Relaxed crystal structures

LuYSb2 (P4/mmm), relaxed in r2SCAN+rVV10:
{"group": "P4/mmm", "cell": {"a": 4.325, "c": 6.117}, "sites": [["Lu", "1a", 0, 0, 0], ["Y", "1d", 0.5, 0.5, 0.5], ["Sb", "1c", 0.5, 0.5, 0], ["Sb", "1b", 0, 0, 0.5]]}

Lu2GeTe (R-3m), relaxed in r2SCAN+rVV10:
{"group": "R-3m", "cell": {"a": 4.132, "c": 20.716}, "sites": [["Lu", "6c", 0, 0, 0.2613], ["Ge", "3a", 0, 0, 0], ["Te", "3b", 0, 0, 0.5]]}

LuYSb2 (R-3m), relaxed in r2SCAN+rVV10:
{"group": "R-3m", "cell": {"a": 4.324, "c": 21.179}, "sites": [["Lu", "3a", 0, 0, 0], ["Y", "3b", 0, 0, 0.5], ["Sb", "6c", 0, 0, 0.2521]]}

LuScAs2 (R-3m), relaxed in r2SCAN+rVV10:
{"group": "R-3m", "cell": {"a": 3.929, "c": 19.235}, "sites": [["Lu", "3a", 0, 0, 0], ["Sc", "3b", 0, 0, 0.5], ["As", "6c", 0, 0, 0.2472]]}
